Relaxed surfaces of SrTiSi2O7 (P21/c)

Miller indices refer to the conventional cell with roughly a = 7.5 Å, b = 7.9 Å, c = 9.7 Å, beta = 112.2°. A slab's termination, or an adsorbate's site, needn't be the most stable one. Unless it was free, the lattice is the bulk crystal's, which may come from another functional.

A (10-1) slab (56 O, 16 Si, 8 Sr and 8 Ti atoms), relaxed in r2SCAN+rVV10:
88
Lattice="7.7586 0 0 0 9.9585 0 0 0 30.0214" pbc="T T F"
O 1.058 5.983 7.916
O 3.365 1.097 8.618
O 0.773 0.178 8.786
Si 2.02 5.265 8.915
Si 2.317 9.925 8.889
O 2.374 3.647 8.964
O 3.476 6.015 9.058
O 6.499 4.148 9.214
O 2.673 8.438 9.28
Sr 0.048 7.64 9.355
Sr 0.072 2.352 9.774
Ti 3.728 2.614 9.855
Ti 3.979 7.288 10.227
O 5.392 1.573 10.303
O 5.693 6.521 10.284
Si 5.845 4.866 10.437
O 1.275 5.56 10.409
O 4.397 4.114 10.789
O 4.586 8.975 10.936
O 2.667 1.929 11.122
Si 5.499 0.301 11.294
O 7.027 9.761 11.481
O 3.175 6.693 11.834
O 6.636 4.735 11.889
Si 1.575 6.174 11.875
O 0.687 7.513 12.003
O 0.493 2.54 12.312
Si 1.843 1.685 12.522
O 1.703 0.101 12.689
O 4.909 0.743 12.789
O 1.493 5.04 13.009
Ti 0.068 8.999 13.095
Ti 7.538 4.046 13.336
Sr 4.077 4.529 13.273
Sr 3.651 8.626 13.45
O 2.717 2.342 13.746
O 6.205 8.008 13.686
O 5.971 2.985 13.767
Si 5.761 1.409 14.029
O 7.146 0.567 14.152
O 6.96 5.498 14.471
O 1.085 8.38 14.6
Si 6.074 6.815 14.767
O 4.503 6.41 14.899
O 0.623 3.212 15.123
Si 2.195 2.807 15.254
O 4.964 1.242 15.421
O 3.081 4.124 15.551
O 3.266 9.054 15.869
Si 1.882 8.213 15.993
O 2.325 1.613 16.335
O 2.092 6.636 16.254
O 6.596 7.279 16.276
Sr 7.531 0.996 16.572
Sr 0.198 5.092 16.748
Ti 3.659 5.576 16.685
Ti 3.947 0.622 16.926
O 5.372 4.581 17.012
O 1.029 8.878 17.233
O 5.583 9.521 17.332
Si 5.722 7.936 17.499
O 4.372 7.081 17.709
O 4.566 2.108 18.019
Si 5.455 3.447 18.147
O 2.756 4.886 18.132
O 7.054 2.928 18.188
O 3.148 9.819 18.541
Si 1.62 9.32 18.728
O 6.546 7.692 18.9
O 0.707 0.647 19.086
O 0.518 5.507 19.233
O 5.154 4.061 19.612
Si 1.966 4.755 19.585
O 1.814 3.1 19.737
O 1.513 8.049 19.719
Ti 0.1 2.333 19.795
Ti 7.608 7.007 20.166
Sr 3.951 7.269 20.248
O 6.552 1.184 20.742
Sr 3.928 1.981 20.667
O 2.62 5.473 20.808
O 7.356 3.606 20.963
Si 5.9 4.356 21.106
O 6.254 5.974 21.058
Si 6.196 9.655 21.132
O 4.652 9.443 21.236
O 7.245 8.524 21.404
O 4.937 3.638 22.105

A (120) slab (112 O, 32 Si, 16 Sr and 16 Ti atoms), relaxed in r2SCAN+rVV10 with the first 86 atoms held:
176
Lattice="9.762 0 0 4.2419 16.1485 0 0 0 30.0171" pbc="T T F"
Si 6.149 4.655 11.909
O 9.436 13.887 11.933
O 5.409 6.124 12.11
O 9.165 7.131 12.104
O 4.2 15.279 12.144
O 10.387 10.004 12.201
Ti 0.306 1.036 12.374
Sr 5.648 1.282 12.425
Si 1.268 4.338 12.488
O 11.958 13.486 12.461
O 2.878 4.398 12.611
Ti 2.427 8.992 12.59
O 5.806 10.798 12.645
O 10.318 2.911 12.748
Sr 7.769 9.167 12.77
O 7.077 13.284 12.829
O 7.956 15.816 12.996
Si 8.354 14.227 13.082
Si 13.235 14.206 13.119
O 5.738 3.713 13.178
O 3.928 8.059 13.163
O 8.266 1.253 13.437
Si 5.011 6.908 13.496
Si 9.892 6.887 13.533
O 4.555 13.055 13.452
O 10.29 5.298 13.618
O 11.169 7.83 13.785
Sr 10.477 11.947 13.845
O 3.685 2.054 13.867
O 1.364 0.567 14.004
O 12.439 10.316 13.97
Ti 6.056 12.122 14.025
Si 2.974 0.628 14.126
Sr 8.356 3.683 14.19
Ti 3.935 3.93 14.241
O 6.288 7.628 14.154
O 7.859 11.11 14.414
O 4.284 5.834 14.471
O 9.081 13.983 14.511
O 12.837 14.99 14.504
O 6.245 0.174 14.721
Si 7.855 0.31 14.705
O 8.81 7.227 14.682
O 2.434 3.949 15.335
Si 3.389 10.865 15.312
O 4.998 11.002 15.297
O 6.96 5.341 15.547
O 12.411 12.335 15.513
O 6.405 13.341 15.506
O 3.385 0.066 15.603
Ti 7.308 7.246 15.777
Sr 2.888 7.492 15.828
O 4.956 3.548 15.863
Si 8.27 10.548 15.891
O 8.566 0.86 16.047
O 9.879 10.609 16.014
Ti 9.429 15.202 15.993
O 9.837 3.346 16.232
O 7.558 9.122 16.15
Sr 5.009 15.378 16.173
O 10.716 5.878 16.399
Si 1.352 4.289 16.484
Si 6.233 4.268 16.521
O 2.978 9.923 16.58
O 10.93 14.269 16.565
O 5.506 7.463 16.839
O 7.315 3.117 16.854
Si 7.132 13.098 16.935
Si 12.013 13.118 16.898
O 7.53 11.509 17.021
Sr 3.475 2.009 17.247
O 8.409 14.04 17.188
O 10.687 8.265 17.269
O 5.437 0.378 17.372
Ti 8.816 2.184 17.427
O 8.366 6.778 17.406
Si 9.976 6.838 17.529
Sr 5.596 9.894 17.592
Ti 10.937 10.14 17.643
O 13.29 13.838 17.556
O 0.857 1.172 17.816
O 2.079 4.045 17.913
O 5.835 5.052 17.907
O 11.286 12.045 17.873
Si 5.095 6.521 18.108
O 6.049 13.437 18.084
O 5.915 3.076 8.036
O 8.732 11.062 8.099
O 8.136 1.451 8.427
O 2.176 0.902 8.818
Si 7.281 2.824 8.816
O 6.923 9.083 8.774
O 3.132 3.87 8.981
O 8.302 4.078 9.012
Sr 3.031 10.927 9.108
Sr 0.901 2.839 9.164
O 4.729 7.474 9.171
Ti 7.502 10.875 9.161
Ti 4.577 3.033 9.366
O 9.983 14.042 9.42
O 9.803 6.635 9.526
Si 6.156 7.96 9.634
O 12.938 13.296 9.707
O 10.205 9.116 9.858
O 7.595 12.799 9.866
Si 7.959 0.883 10.012
O 7.187 6.662 9.977
O 5.352 11.146 10
Si 2.882 0.594 10.186
O 6.89 2.147 10.317
Ti 8.54 5.49 10.253
O 10.87 11.734 10.338
Si 8.653 13.918 10.278
O 4.246 1.51 10.373
Sr 3.424 5.925 10.361
O 7.64 15.197 10.385
Ti 11.477 13.709 10.54
O 5.348 4.214 10.559
Si 10.23 7.681 10.649
O 11.606 15.684 10.568
O 9.321 1.367 10.676
Si 9.941 10.49 10.725
Sr 5.5 13.58 10.773
O 8.345 10.573 10.858
O 10.509 4.756 10.998
O 5.956 8.756 11.132
O 11.7 7.616 11.265
O 3.513 9.951 11.315
Si 5.141 10.179 11.297
O 1.925 0.962 11.446
O 7.755 4.7 11.83
O 3.489 6.476 18.188
O 9.319 10.213 18.571
Si 6.103 0.997 18.72
O 7.731 1.224 18.703
O 9.306 3.56 18.752
O 5.287 2.42 18.885
O 10.497 6.42 19.019
O 2.899 0.602 19.159
Sr 9.986 13.745 19.245
Si 1.303 0.686 19.292
O 11.685 9.809 19.341
Si 1.014 3.495 19.368
O 3.88 11.64 19.449
O 5.896 6.962 19.458
Ti 4.009 13.615 19.477
O 6.998 9.666 19.644
O 7.846 12.128 19.632
Sr 7.819 5.25 19.656
O 4.354 9.029 19.7
Si 6.833 13.407 19.739
O 4.615 15.591 19.679
Ti 2.704 5.686 19.764
Si 8.361 10.582 19.831
O 5.892 0.03 20.017
O 4.057 4.514 20.04
Si 3.285 10.293 20.005
O 1.039 2.06 20.16
O 7.891 14.525 20.151
O 12.31 14.028 20.31
Si 5.088 3.216 20.383
O 1.441 4.541 20.492
O 5.502 13.282 20.597
Ti 6.667 8.143 20.651
O 6.515 3.702 20.846
Sr 8.213 0.249 20.909
Ti 3.742 0.3 20.856
Sr 10.343 8.337 20.853
O 2.942 7.097 21.005
O 8.112 7.306 21.036
O 4.321 2.093 21.243
Si 3.963 8.351 21.201
O 9.068 10.274 21.199
O 3.108 9.725 21.59
O 2.511 0.114 21.918
O 5.329 8.1 21.981

A (121) slab (112 O, 32 Si, 16 Sr and 16 Ti atoms), relaxed in r2SCAN+rVV10 with the first 84 atoms held:
176
Lattice="12.6241 0 0 -2.9733 14.075 0 0 0 29.7204" pbc="T T F"
Ti 0.167 5.128 11.928
O 8.388 0.326 11.958
O -0.344 10.248 12.225
O 5.051 0.209 12.339
Sr 6.145 5.179 12.278
O 9.65 10.954 12.384
O 1.279 3.755 12.501
O 11.16 4.198 12.455
Si 8.062 10.685 12.509
O 3.305 2.132 12.555
O 3.881 6.799 12.638
O 1.972 9.105 12.699
O 8.552 4.715 12.965
O 1.659 11.77 13.081
O 7.155 11.868 13.129
Ti 5.107 1.829 13.246
Sr 10.52 8.702 13.221
Si 0.968 10.268 13.197
O 0.869 1.243 13.252
Si 1.922 2.499 13.288
Si 6.968 8.064 13.414
O 8.022 9.32 13.45
Si 7.923 0.295 13.505
Sr 10.995 1.861 13.481
Ti 3.783 8.734 13.456
O -1.238 12.77 13.572
O 4.258 12.868 13.621
O 0.339 5.848 13.737
O 6.919 1.458 14.003
O 5.009 3.764 14.064
O 5.586 8.431 14.147
O 10.354 6.365 14.247
O 7.611 6.809 14.201
Si -2.145 13.953 14.193
O 8.891 13.685 14.318
Sr 2.745 5.384 14.424
O 3.839 10.354 14.363
O 9.235 0.315 14.477
O 0.502 10.237 14.744
O 2.096 2.945 14.838
Ti 8.723 5.435 14.774
Si -0.759 6.275 14.83
O 4.353 1.084 14.883
Si 4.235 11.829 14.89
Ti 7.377 12.669 14.947
O 2.974 7.867 14.977
O 9.839 3.715 15.243
Sr 0.731 12.721 15.296
O 7.209 4.42 15.402
O -0.363 7.75 15.357
Si 5.621 4.151 15.528
O 8.489 11.296 15.519
O 5.746 11.739 15.473
O 10.514 9.674 15.573
O 1.44 0.265 15.656
O -0.47 2.571 15.718
O 3.137 12.256 15.983
O -0.782 5.237 16.099
O 4.714 5.334 16.148
Sr 8.078 2.168 16.239
Si 11.151 3.735 16.215
O 8.078 8.784 16.271
Ti -0.307 9.37 16.264
Si 9.132 10.041 16.306
Si 4.527 1.53 16.432
Ti 1.342 2.2 16.474
O 5.581 2.786 16.468
Si 2.508 7.836 16.523
Sr 5.581 9.403 16.5
O 8.945 6.236 16.591
O 1.817 6.334 16.64
O 7.548 13.39 16.755
O 1.504 8.999 17.021
O -0.405 11.306 17.083
O 5.17 0.275 17.22
O 3.145 1.897 17.166
Si 8.038 7.419 17.211
O 6.45 7.151 17.337
O 4.94 13.907 17.266
O 1.398 3.82 17.381
Sr -2.669 12.925 17.442
O 3.82 7.856 17.496
O 10.685 3.703 17.762
Ti 3.309 12.976 17.792
O 7.901 4.889 7.688
Sr 10.319 4.856 7.999
O -0.513 3.199 8.081
O 5.122 4.983 8.291
Si 6.76 5.27 8.687
O -2.297 14.017 8.747
O 10.932 6.972 8.91
O 2.168 3.35 9.024
Ti 3.915 4.015 9.246
Si 0.47 3.244 9.303
O 6.94 6.744 9.381
O 4.873 2.439 9.508
O 5.643 9.107 9.558
O 2.83 9.514 9.581
O 7.531 1.657 9.663
Si 12.431 0.37 9.973
Sr 2.746 0.844 9.998
O 6.803 4.214 10.014
O 3.853 7.204 10.058
Si 4.133 8.833 10.132
O 10.756 0.49 10.156
Si 6.36 2.654 10.23
O 0.05 4.531 10.206
Ti 7.225 8.335 10.306
O 0.375 1.912 10.353
Si 10.335 6.925 10.374
Sr 0.814 8.511 10.424
Ti 9.089 1.257 10.561
O 9.628 5.374 10.567
O 9.152 8.031 10.692
O 2.927 12.381 10.761
O 3.869 4.799 10.898
O 7.396 10.199 11.114
Si 3.25 6.306 11.242
O 0.193 12.777 11.182
O -2.545 13.412 11.2
O 9.428 2.812 11.334
O 1.649 6.319 11.309
Sr 5.067 11.586 11.346
O -1.109 6.978 11.524
O 4.373 9.277 11.744
O 6.099 2.655 11.812
Si 1.789 12.775 11.757
Si 9.682 4.389 11.851
O 6.691 7.571 11.898
Ti -1.488 12.08 11.889
Ti 4.964 6.024 17.831
O 9.409 10.533 17.823
O 0.35 1.374 17.908
Si 6.418 13.716 17.87
Si 1.687 5.329 17.963
O -0.897 8.827 17.976
O 4.585 11.126 18.197
O 9.646 1.217 18.386
Sr 11.033 6.518 18.374
O 1.827 11.785 18.412
O 6.021 4.692 18.52
O 3.283 5.327 18.538
Si 0.226 11.799 18.479
O 8.704 7.905 18.607
O -0.393 13.305 18.823
O 0.549 5.723 18.959
O 6.948 10.074 19.029
Ti 9.985 2.772 19.16
O 6.473 12.73 19.153
Sr 2.662 9.594 19.296
Si 5.765 11.179 19.347
O 6.074 2.117 19.368
Ti 8.875 9.77 19.414
Si 0.09 1.375 19.49
O 3.426 13.573 19.514
O 8.317 3.54 19.564
Si -0.657 9.271 19.589
Sr 3.704 3.185 19.723
Si 6.643 3.659 19.748
O -0.377 10.9 19.663
O 9.297 13.89 19.706
O 11.543 2.372 20.057
O 0.646 8.59 20.139
O 1.576 1.59 20.212
O 10.457 8.998 20.162
O 9.16 11.36 20.339
Si 5.979 0.786 20.418
Ti 2.534 0.015 20.474
O 4.281 0.679 20.696
O 5.168 11.132 20.81
O 5.773 4.088 20.974
Si 9.341 12.834 21.033
O -1.646 13.121 21.429
O 6.962 0.831 21.639
Sr 5.781 13.248 21.721
O 8.199 13.215 22.033
